Relaxed point defects in Ca3BaO8 (P2/c)

Each is one defect in a periodic cell, named by the atoms that it adds and removes. Nearby atoms may have rearranged, and its site needn't be the most stable one. Unless it was free, the lattice is the bulk crystal's, which may come from another functional.

O in place of one Ba atom (Ba7Ca24O65, charge -1, atomic moments summing to 0.9 μB), loosely relaxed in r2SCAN:
96
Lattice="0.2167 7.4382 -7.26 0.2167 -7.4382 -7.26 -12.1328 0 0.004" pbc="T T T"
O -8.401 -1.416 -13.057
O -1.949 1.414 -12.996
Ba -5.675 -1.746 -12.667
Ca 0.344 1.435 -12.678
O -2.973 -1.461 -12.316
O -9.496 1.403 -12.346
O -11.279 -0.421 -11.188
O -11.258 3.304 -11.191
O -6.483 -3.719 -10.884
Ca -8.851 -0.428 -10.929
Ca -8.839 3.317 -10.926
O -4.987 -3.739 -10.837
Ca -2.584 -3.288 -10.822
O -6.471 -0.084 -10.787
O -4.988 -0.072 -10.783
Ca -2.661 0.424 -10.844
O -0.203 -3.282 -10.563
O -0.23 0.427 -10.575
O -2.062 -5.119 -9.351
O -8.478 -2.267 -9.435
O -8.479 1.457 -9.436
O -2.059 2.278 -9.374
O -8.446 5.193 -9.426
O -2.075 -1.422 -9.341
Ba -5.783 1.855 -9.192
Ba -5.719 5.433 -9.174
Ca 0.259 -5.117 -9.067
Ca 0.264 -1.405 -9.072
Ca -11.852 2.3 -9.075
Ba -5.775 -1.876 -9.031
Ba -5.808 -5.576 -8.91
O -9.535 -5.117 -8.804
O -9.525 -1.416 -8.777
O -9.516 2.318 -8.78
O -3.115 -2.275 -8.676
O -3.105 1.447 -8.694
O -3.05 5.117 -8.712
O -11.439 -6.984 -7.567
O -11.402 -3.271 -7.563
O -11.376 0.436 -7.57
O -11.373 4.15 -7.573
O -6.401 7.222 -7.444
O -4.91 7.264 -7.373
Ca -9.11 -6.944 -7.282
O -6.597 -3.664 -7.26
Ca -9.012 -3.252 -7.305
O -6.588 0.016 -7.267
Ca -8.991 0.451 -7.308
O -6.581 3.73 -7.272
Ca -8.984 4.167 -7.298
Ca -2.735 -4.144 -7.186
O -5.141 -3.709 -7.179
Ca -2.695 -0.421 -7.195
O -5.093 0.03 -7.223
Ca -2.69 3.276 -7.198
O -5.086 3.725 -7.208
Ca -2.653 6.967 -7.21
O -0.328 -4.128 -6.928
O -0.309 -0.412 -6.935
O -0.303 3.294 -6.943
O -0.313 6.995 -6.92
O -6.925 -6.673 -6.574
O -8.968 -5.043 -5.82
O -8.572 -1.408 -5.808
O -8.579 2.284 -5.808
O -2.172 -2.281 -5.714
O -2.164 1.424 -5.717
O -2.159 5.118 -5.722
Ca -11.962 -2.285 -5.43
Ba -5.909 -1.914 -5.425
Ca -11.963 1.429 -5.432
Ba -5.902 1.877 -5.433
Ca -11.959 5.14 -5.426
O -3.139 -5.166 -5.076
O -9.626 -2.239 -5.142
O -3.228 -1.435 -5.06
O -9.628 1.438 -5.149
O -3.216 2.27 -5.059
O -9.629 5.125 -5.149
O -11.485 -0.412 -3.931
O -11.494 3.298 -3.937
O -6.688 -3.752 -3.705
O -5.195 -3.762 -3.67
Ca -9.097 -0.404 -3.66
Ca -9.106 3.297 -3.672
Ca -2.804 -3.3 -3.589
O -6.694 0.017 -3.596
O -5.2 0.021 -3.575
Ca -2.804 0.439 -3.558
O -0.419 -3.286 -3.314
O -0.42 0.438 -3.301
O -8.694 1.459 -2.17
O -2.262 -1.427 -2.115
Ca -12.065 -1.422 -1.812
O -9.73 -1.408 -1.519
O -3.303 1.454 -1.425

O in place of one Ba atom (Ba7Ca24O65, charge -3, atomic moments summing to 0.9 μB), loosely relaxed in r2SCAN:
96
Lattice="0.2167 7.4382 -7.26 0.2167 -7.4382 -7.26 -12.1328 0 0.004" pbc="T T T"
O -6.849 0.703 -13.776
O -8.456 -1.478 -13.045
O -1.829 1.429 -12.979
Ba -5.632 -1.56 -12.777
Ca -11.656 1.477 -12.681
O -2.92 -1.455 -12.282
O -9.377 1.321 -12.243
O -11.301 -0.477 -11.172
O -11.252 3.351 -11.169
Ca -8.836 3.265 -10.984
Ca -8.836 -0.446 -10.942
Ca -2.608 0.457 -10.877
O -4.989 3.712 -10.893
O -4.98 -3.755 -10.819
Ca -2.605 -3.281 -10.812
O -6.456 -0.08 -10.766
O -4.959 -0.073 -10.741
O -0.205 -3.283 -10.564
O -0.186 0.448 -10.555
O -8.464 5.169 -9.454
O -2.022 -5.083 -9.388
O -8.486 -2.259 -9.427
O -8.459 1.459 -9.411
O -2.027 2.262 -9.351
O -2.064 -1.416 -9.33
Ba -5.771 1.857 -9.188
Ca 0.262 -5.089 -9.064
Ca 0.263 -1.394 -9.074
Ca -11.836 2.306 -9.072
Ba -5.695 5.517 -9.092
Ba -5.776 -1.921 -9.046
O -9.537 -5.088 -8.841
O -9.525 -1.398 -8.768
O -9.51 2.324 -8.78
Ba -5.804 -5.701 -8.728
O -3.097 -2.277 -8.659
O -3.094 1.442 -8.688
O -2.966 5.049 -8.743
O -11.459 -6.968 -7.599
O -11.406 -3.226 -7.591
O -11.365 0.443 -7.559
O -11.365 4.142 -7.573
O -6.996 7.13 -7.494
O -4.696 7.179 -7.5
Ca -9.17 -6.92 -7.303
O -6.624 -3.651 -7.251
Ca -8.993 -3.258 -7.305
O -6.577 0.028 -7.256
Ca -8.98 0.456 -7.31
O -6.569 3.715 -7.265
Ca -8.961 4.193 -7.308
Ca -2.742 -4.186 -7.153
O -5.127 -3.679 -7.186
Ca -2.698 -0.427 -7.201
O -5.082 0.039 -7.216
Ca -2.683 3.275 -7.203
O -5.074 3.701 -7.205
Ca -2.594 6.992 -7.198
O -0.324 -4.09 -6.95
O -0.304 -0.401 -6.926
O -0.292 3.283 -6.936
O -0.247 6.959 -6.915
O -9.652 -4.99 -5.927
O -8.548 -1.377 -5.816
O -8.576 2.285 -5.817
O -2.149 -2.269 -5.715
O -2.152 1.419 -5.72
O -2.151 5.092 -5.714
Ca -11.938 -2.299 -5.438
Ba -5.895 -1.92 -5.431
Ca -11.957 1.428 -5.425
Ba -5.895 1.907 -5.397
Ca -11.963 5.126 -5.417
O -9.599 -2.215 -5.151
O -9.626 1.442 -5.153
O -3.101 -5.164 -5.062
O -3.215 -1.433 -5.063
O -3.205 2.262 -5.063
O -9.671 5.083 -5.099
O -11.478 -0.414 -3.941
O -11.499 3.289 -3.937
O -6.701 -3.742 -3.697
Ca -9.072 3.299 -3.67
O -6.689 3.747 -3.66
Ca -2.797 -3.331 -3.61
Ca -9.076 -0.408 -3.65
O -6.685 0.03 -3.608
O -5.191 0.026 -3.606
Ca -2.81 0.443 -3.539
O -0.429 -3.274 -3.29
O -0.411 0.442 -3.309
O -8.706 1.471 -2.199
O -2.245 -1.426 -2.138
Ca -12.069 -1.424 -1.822
O -9.764 -1.442 -1.559
O -3.244 1.469 -1.449

O in place of one Ca atom (Ba8Ca23O65, charge -2, atomic moments summing to 1.7 μB), loosely relaxed in r2SCAN:
96
Lattice="0.2167 7.4382 -7.26 0.2167 -7.4382 -7.26 -12.1328 0 0.004" pbc="T T T"
O -6.267 0.005 -14.481
O -4.775 0.089 -14.402
O -1.913 1.411 -12.978
Ca -11.659 1.446 -12.694
O -9.337 1.257 -12.583
Ba -5.796 1.941 -12.611
O -2.993 -1.466 -12.314
O -11.261 -0.462 -11.213
O -11.378 3.328 -11.229
Ca -8.901 -0.405 -10.967
O -6.48 -0.034 -10.91
O -4.982 -0.02 -10.886
Ca -2.564 -3.305 -10.837
Ca -2.536 0.436 -10.848
O -0.207 -3.3 -10.578
O -0.173 0.411 -10.581
O -8.028 3.494 -10.247
O -8.43 -2.303 -9.464
O -2.072 -5.144 -9.369
O -2.057 -1.438 -9.371
O -2.031 2.273 -9.357
O -8.511 1.231 -9.254
Ca -11.775 2.332 -9.154
Ca 0.259 -5.156 -9.086
Ba -5.782 -1.863 -9.067
Ca -11.847 -1.433 -9.066
Ba -5.805 1.887 -9.121
Ba -5.684 5.541 -9.07
O -9.55 -5.157 -8.88
O -9.536 -1.533 -8.814
O -3.106 -2.29 -8.717
O -3.105 1.434 -8.717
O -9.483 2.14 -8.663
O -3.071 5.153 -8.617
O -11.46 -6.986 -7.604
O -11.412 -3.326 -7.591
O -11.443 0.436 -7.6
O -11.383 4.136 -7.597
Ca -9.049 -7.154 -7.428
Ca -8.997 4.11 -7.38
O -6.57 -3.716 -7.281
Ca -9.037 -3.328 -7.284
O -6.485 -0.009 -7.289
O -4.99 0.026 -7.265
O -6.562 3.689 -7.293
Ca -2.684 -4.182 -7.196
O -5.075 -3.752 -7.247
Ca -2.672 -0.438 -7.224
Ca -9.111 0.282 -7.202
Ca -2.636 3.26 -7.216
O -5.066 3.686 -7.219
Ca -2.658 7.02 -7.163
O -0.339 -4.173 -6.953
O -0.347 -0.436 -6.958
O -0.29 3.274 -6.942
O -0.312 6.984 -6.929
O -8.604 -5.293 -6.046
O -8.363 -1.437 -5.864
O -2.187 -2.324 -5.766
O -8.561 2.237 -5.781
O -8.567 5.882 -5.839
O -9.812 -1.637 -5.725
O -2.159 1.423 -5.728
O -2.157 5.119 -5.702
Ca -11.957 1.396 -5.455
Ba -5.899 1.834 -5.454
Ca -11.954 5.126 -5.457
Ba -5.886 5.573 -5.458
Ca 0.154 -2.328 -5.436
Ba -5.803 -1.896 -5.412
O -9.643 5.096 -5.158
O -3.239 -5.22 -5.096
O -3.163 -1.419 -5.077
O -9.626 1.395 -5.135
O -3.218 2.265 -5.078
O -8.398 -3.176 -3.973
O -11.535 -0.416 -3.963
O -11.513 3.274 -3.963
Ca -9.139 -0.534 -3.694
O -6.643 -0.049 -3.659
Ca -9.134 3.276 -3.695
O -5.192 -3.666 -3.585
Ca -2.898 -3.335 -3.572
O -5.149 0.001 -3.606
Ca -2.784 0.434 -3.578
O -6.682 3.714 -3.642
O -5.186 3.683 -3.593
O -0.532 -3.273 -3.321
O -0.453 0.424 -3.303
O -8.713 1.403 -2.23
O -2.331 -1.388 -2.077
Ca 0 -1.437 -1.837
Ba -6.039 1.817 -1.794
O -9.911 -1.561 -1.644
O -8.449 -1.526 -1.569
O -3.337 1.452 -1.442

O in place of one Ca atom (Ba8Ca23O65, charge -4), loosely relaxed in r2SCAN:
96
Lattice="0.2167 7.4382 -7.26 0.2167 -7.4382 -7.26 -12.1328 0 0.004" pbc="T T T"
O -4.853 0.041 -14.432
O -1.94 1.398 -12.971
Ca -11.719 1.434 -12.672
O -9.408 1.317 -12.487
O -3.026 -1.448 -12.337
O -11.292 -0.467 -11.2
O -11.441 3.289 -11.244
O -4.962 -3.724 -10.876
Ca -2.58 -3.281 -10.855
Ca -8.923 -0.388 -10.922
O -6.507 -0.03 -10.933
O -5.012 0 -10.877
O -4.771 3.683 -10.905
Ca -2.599 0.462 -10.846
O -0.218 -3.295 -10.59
O -0.217 0.398 -10.575
O -8.521 4.503 -9.687
O -8.442 -2.308 -9.478
O -2.076 -5.071 -9.355
O -2.075 -1.412 -9.395
O -2.042 2.289 -9.368
O -8.521 1.218 -9.227
Ca 0.245 -5.134 -9.072
Ba -5.8 -1.894 -9.05
Ca 0.257 -1.436 -9.064
Ba -5.95 1.93 -9.113
Ca -11.784 2.321 -9.14
O -8.376 5.699 -8.905
O -9.574 -1.569 -8.838
O -3.045 -5.974 -8.651
O -9.618 -5.089 -8.748
O -3.126 -2.263 -8.74
O -3.137 1.461 -8.742
O -9.602 2.002 -8.573
O -3.092 5.155 -8.64
O -11.489 -6.973 -7.562
O -11.46 -3.32 -7.594
O -11.477 0.411 -7.597
O -11.392 4.151 -7.58
O -6.57 -3.796 -7.386
Ca -9.006 3.974 -7.391
Ca -9.057 -6.954 -7.283
Ca -9.03 -3.337 -7.287
O -6.49 -0.008 -7.318
O -4.995 0.043 -7.313
O -5.092 3.732 -7.283
Ca -2.718 -4.166 -7.203
O -5.081 -3.72 -7.24
Ca -2.685 -0.436 -7.221
Ca -9.107 0.233 -7.191
Ca -2.697 3.269 -7.235
O -6.584 3.653 -7.197
Ca -2.682 7.024 -7.192
O -0.383 -0.468 -6.954
O -0.316 3.283 -6.956
O -0.352 -4.206 -6.949
O -0.337 6.986 -6.897
O -8.649 -5.189 -5.869
O -8.39 -1.6 -5.898
O -2.113 -2.383 -5.844
O -9.862 -1.638 -5.808
O -2.159 1.443 -5.771
O -8.557 2.231 -5.787
O -8.588 5.912 -5.833
O -2.169 5.153 -5.717
Ca 0.16 -2.349 -5.457
Ca 0.157 1.379 -5.475
Ca -11.947 5.123 -5.454
Ba -5.93 5.551 -5.483
Ba -6.004 -5.493 -5.445
Ba -5.835 -1.698 -5.311
Ba -5.891 1.704 -5.328
O -9.686 1.445 -5.196
O -3.236 -5.195 -5.09
O -3.073 -1.47 -5.122
O -3.173 2.322 -5.101
O -9.639 5.094 -5.142
O -11.554 -0.454 -3.98
O -11.52 3.273 -3.969
O -6.476 -3.647 -3.677
Ca -9.18 -0.576 -3.743
O -7.201 0.119 -3.736
Ca -9.12 3.215 -3.675
O -6.675 3.723 -3.653
Ca -2.784 -3.244 -3.587
Ca -2.691 0.452 -3.564
O -4.68 -0.163 -3.543
O -0.498 -3.246 -3.29
O -0.376 0.449 -3.273
O -8.774 1.489 -2.142
Ba -5.92 -1.756 -1.956
O -2.256 -1.439 -2.018
Ba -6.007 1.661 -1.974
Ca 0.008 -1.423 -1.812
O -9.931 -1.213 -1.394
O -6.782 -0.01 -0.006

O in place of one Ca atom (Ba8Ca23O65, charge -3, atomic moments summing to 0.9 μB), loosely relaxed in r2SCAN:
96
Lattice="0.2167 7.4382 -7.26 0.2167 -7.4382 -7.26 -12.1328 0 0.004" pbc="T T T"
O -6.28 0.007 -14.477
O -4.791 0.109 -14.365
O -1.923 1.397 -12.99
Ba -5.692 -1.848 -12.711
Ca -11.683 1.436 -12.693
O -9.375 1.219 -12.587
Ba -5.922 2.007 -12.546
O -3.007 -1.466 -12.31
O -11.391 3.313 -11.255
O -11.294 -0.465 -11.208
Ca -8.926 -0.389 -10.937
O -6.495 -0.05 -10.892
O -4.999 -0.002 -10.877
Ca -2.576 0.459 -10.851
O -4.968 -3.758 -10.848
Ca -2.583 -3.302 -10.836
O -0.229 -3.306 -10.576
O -0.208 0.41 -10.579
O -7.483 3.526 -10.415
O -8.439 -2.303 -9.45
O -2.079 -5.145 -9.375
O -2.083 -1.436 -9.372
O -2.023 2.27 -9.347
O -8.504 1.222 -9.238
Ca -11.763 2.338 -9.157
Ca 0.256 -5.154 -9.085
Ba -5.795 -1.863 -9.062
Ca 0.255 -1.436 -9.076
Ba -5.852 1.89 -9.122
Ba -5.745 5.482 -9.121
O -9.561 -5.164 -8.891
O -9.585 -1.564 -8.835
O -3.116 -2.302 -8.707
O -3.105 1.438 -8.711
O -9.52 2.15 -8.657
O -3.085 5.166 -8.614
O -11.483 -6.989 -7.61
O -11.424 -3.327 -7.594
O -11.488 0.437 -7.606
O -11.401 4.142 -7.584
Ca -9.074 -7.164 -7.428
Ca -8.998 4.083 -7.413
O -6.584 -3.722 -7.303
Ca -9.038 -3.319 -7.261
O -6.463 -0.022 -7.272
O -4.969 0.016 -7.25
Ca -9.165 0.324 -7.252
Ca -2.698 -4.195 -7.181
O -5.091 -3.761 -7.229
Ca -2.674 -0.438 -7.218
Ca -2.647 3.26 -7.224
O -6.557 3.682 -7.239
O -5.06 3.696 -7.214
Ca -2.685 7.021 -7.166
O -0.351 -4.178 -6.957
O -0.368 -0.453 -6.952
O -0.305 3.274 -6.93
O -0.325 6.977 -6.925
O -8.682 -5.315 -6.086
O -8.373 -1.367 -5.971
O -2.179 -2.329 -5.768
O -8.561 2.235 -5.777
O -8.589 5.858 -5.821
O -9.803 -1.654 -5.728
O -2.164 1.425 -5.725
O -2.174 5.117 -5.701
Ca -11.96 1.387 -5.451
Ca -11.964 5.121 -5.451
Ca -11.968 -2.325 -5.443
Ba -5.806 -1.9 -5.4
Ba -5.907 1.834 -5.439
O -3.24 -5.219 -5.1
O -3.148 -1.416 -5.077
O -9.632 1.393 -5.137
O -3.223 2.265 -5.073
O -9.669 5.089 -5.128
O -7.964 -2.954 -4.044
O -11.524 -0.422 -3.962
O -11.533 3.267 -3.958
Ca -9.077 -0.639 -3.702
Ca -9.137 3.259 -3.69
O -5.057 -3.674 -3.595
Ca -2.858 -3.329 -3.567
O -6.638 -0.001 -3.649
O -5.144 -0.008 -3.585
Ca -2.784 0.424 -3.577
O -6.681 3.708 -3.633
O -0.504 -3.26 -3.32
O -0.45 0.416 -3.306
O -8.715 1.392 -2.225
O -2.329 -1.385 -2.068
Ca -0.002 -1.437 -1.832
Ba -6.047 1.801 -1.769
O -9.924 -1.594 -1.652
O -8.469 -1.502 -1.494
O -3.344 1.451 -1.447
